Relaxed point defects in WFeSi (F-43m)

Each is one defect in a periodic cell, named by the atoms that it adds and removes. Nearby atoms may have rearranged, and its site needn't be the most stable one. Unless it was free, the lattice is the bulk crystal's, which may come from another functional.

One interstitial Fe atom (Fe37Si36W36, charge +4, atomic moments summing to 2 μB), relaxed in r2SCAN:
109
Lattice="0 -5.5116 11.0232 11.0232 0 5.5116 -5.5116 11.0232 0" pbc="T T T"
Si -2.753 5.512 0.022
Fe 1.375 1.383 1.379
Fe -1.376 4.134 1.376
Si -0.006 0.005 2.728
W 2.765 0.003 2.746
W 0.007 2.758 2.747
Si 2.756 2.756 2.751
W -2.752 5.516 2.751
Si -0.005 5.515 2.755
Si -2.751 8.263 2.755
W 0.004 8.267 2.759
Si 0.003 11.019 2.757
Fe 1.385 -1.386 4.121
Fe 4.132 1.38 4.129
Fe 1.384 4.142 4.125
Fe -1.378 6.89 4.142
Fe 4.135 6.891 4.129
Fe 1.379 9.646 4.132
Fe -1.376 1.379 4.172
W 0.077 -0.08 5.432
Si 2.783 0.006 5.512
W 5.52 -0.005 5.509
Si 8.27 -0.004 5.507
Si 5.51 2.745 5.514
W 8.271 2.743 5.515
Si 0.039 2.799 5.463
W 2.764 2.755 5.508
Si -2.754 5.535 5.517
W 0.005 5.519 5.511
Si 2.755 5.514 5.511
W 5.504 5.511 5.516
W -2.744 8.263 5.516
Si 0.002 8.272 5.512
W 2.756 8.267 5.509
Si 5.508 8.265 5.509
Fe 4.132 -1.37 6.887
Fe -1.371 1.382 6.895
Fe 1.338 1.375 6.884
Fe 6.899 1.377 6.891
Fe -1.379 4.1 6.888
Fe 4.132 4.129 6.884
Fe -4.135 6.891 6.891
Fe 1.374 6.888 6.886
Fe 6.892 6.892 6.886
Fe 4.132 9.648 6.89
Si 8.274 2.749 8.246
W 0.005 -2.765 8.272
Si 2.758 -2.755 8.264
Si 0.04 -0.052 8.306
W 2.763 -0.005 8.267
Si 5.513 -0.001 8.262
W 8.266 -0.008 8.267
Si -2.805 2.799 8.306
W 0.075 2.832 8.341
Si 2.77 2.75 8.264
W 5.51 2.751 8.259
W -2.757 5.519 8.271
Si -0.004 5.532 8.264
W 2.763 5.516 8.267
Si 5.508 5.513 8.262
W -0.003 8.264 8.262
Si 2.753 8.265 8.262
W 5.509 8.262 8.259
Fe 6.881 -1.387 9.635
Fe -1.382 1.374 9.602
Fe 4.135 1.375 9.642
Fe 6.879 4.146 9.633
Fe -1.381 6.889 9.641
Fe 4.133 6.894 9.646
Fe 1.386 -1.383 9.653
Fe -4.141 4.142 9.651
Fe 1.392 4.15 9.66
W 8.195 2.833 10.946
Si -0.002 -2.761 11.019
W 2.758 -2.759 11.024
Si 5.507 -2.757 11.017
W 8.261 -2.757 11.019
W 0.005 -0.005 11.028
Si 2.757 0.001 11.024
W 5.515 -0.007 11.018
Si 8.231 -0.043 10.982
Si -0.005 2.75 11.039
Si 5.491 2.745 11.026
W -2.755 2.757 11.028
W 2.762 2.754 11.031
Si -2.757 5.515 11.022
W 0 5.516 11.03
Si 2.758 5.515 11.03
W 5.503 5.513 11.025
Si 5.507 8.243 11.027
Fe 6.885 -4.13 12.398
Fe 4.136 -1.375 12.396
Fe 9.646 -1.344 12.4
Fe 1.373 1.377 12.396
Fe 6.93 1.377 12.4
Fe -1.381 4.134 12.398
Fe 4.135 4.126 12.402
W 5.505 -2.764 13.774
Si 8.271 -2.785 13.77
W 2.756 -0.001 13.775
Si 5.486 0.003 13.771
Si 2.75 2.751 13.779
W 5.503 2.756 13.783
W 2.755 5.505 13.78
Si 5.507 5.509 13.774
W 8.191 -0.081 13.854
Fe 9.647 -4.132 15.153
Fe 6.878 -1.389 15.162
W 5.511 5.51 16.533

Si in place of one W atom (Fe36Si37W35, charge -2), relaxed in r2SCAN:
108
Lattice="0 -5.5116 11.0232 11.0232 0 5.5116 -5.5116 11.0232 0" pbc="T T T"
Fe 1.393 1.395 1.392
Fe -1.377 4.134 1.376
Si -0.001 -0.002 2.714
W 2.748 0.001 2.746
W 0.006 2.745 2.747
Si 5.509 0.002 2.756
Si 2.759 2.758 2.757
W -2.754 5.51 2.753
Si 0.001 5.507 2.756
W 2.762 5.513 2.76
Si -2.757 8.266 2.756
W 0.001 8.268 2.757
Fe 1.377 -1.375 4.133
Fe -1.375 1.378 4.128
Fe 4.139 1.389 4.138
Fe 1.386 4.14 4.138
Fe -1.378 6.891 4.135
Fe 4.133 6.897 4.134
Fe 1.377 9.65 4.135
W 0.002 -0.004 5.503
Si 2.76 0 5.506
W 5.519 0.002 5.51
Si 8.309 0 5.512
W 8.279 2.747 5.508
W -2.751 2.752 5.509
Si 0.003 2.754 5.505
W 2.762 2.757 5.512
Si 5.519 2.762 5.513
Si -2.756 5.509 5.515
W 0.004 5.508 5.513
Si 2.757 5.518 5.516
W 5.515 5.517 5.512
W -2.759 8.266 5.512
Si 0.003 8.266 5.513
W 2.766 8.277 5.515
Si 5.512 8.306 5.512
Fe 4.133 -1.377 6.89
Fe 1.38 1.378 6.886
Fe 6.892 1.38 6.889
Fe -1.374 4.126 6.885
Fe 4.135 4.137 6.893
Fe -4.136 6.889 6.89
Fe 1.374 6.887 6.899
Fe 6.89 6.891 6.889
Fe 4.118 9.63 6.905
W -0.003 -2.766 8.275
Si 2.755 -2.758 8.266
Si 0 -0.007 8.26
W 2.755 -0.004 8.268
Si 5.515 -0.002 8.267
W 8.276 -0.003 8.257
W 0.001 2.75 8.265
Si -2.755 2.752 8.265
Si 2.755 2.754 8.267
W 5.515 2.755 8.268
Si 8.269 2.756 8.267
W -2.764 5.508 8.276
Si -0.008 5.507 8.268
W 2.755 5.51 8.272
Si 5.51 5.516 8.271
W -0.002 8.262 8.27
Si 2.753 8.265 8.269
W 5.51 8.275 8.259
Fe 1.377 -1.379 9.644
Fe 6.884 -1.384 9.647
Fe -1.374 1.375 9.636
Fe 4.134 1.379 9.645
Fe -4.119 4.118 9.629
Fe 1.375 4.132 9.646
Fe 6.89 4.135 9.644
Fe -1.384 6.888 9.647
Fe 4.125 6.886 9.65
Si 0.002 -5.509 11.022
Si -0.001 -2.795 11.022
W 2.747 -2.768 11.027
Si 5.502 -2.756 11.022
W 8.263 -2.758 11.023
Si -2.755 0 11.02
W 0.002 -0.008 11.021
Si 2.755 -0.005 11.024
W 5.512 -0.002 11.025
Si 8.266 -0.002 11.013
W -2.764 2.763 11.021
Si -0.007 2.75 11.022
W 2.757 2.755 11.026
Si 5.512 2.755 11.027
Si -2.8 5.509 11.022
W -0.007 5.51 11.026
Si 2.747 5.51 11.029
W 5.51 5.511 11.03
Si 5.508 8.265 11.021
Fe 6.882 -4.125 12.399
Fe 4.136 -1.37 12.407
Fe 9.639 -1.374 12.394
Fe 1.378 1.38 12.401
Fe 6.896 1.378 12.395
Fe -1.38 4.136 12.401
Fe 4.133 4.136 12.402
W 5.514 -2.752 13.78
Si 8.264 -2.755 13.775
Si 5.513 0.008 13.778
W 8.27 -0.002 13.775
Si 2.753 2.756 13.779
W 5.515 2.764 13.789
W 2.765 5.512 13.79
Si 5.511 5.51 13.818
Fe 9.63 -4.117 15.141
Fe 6.888 -1.369 15.15
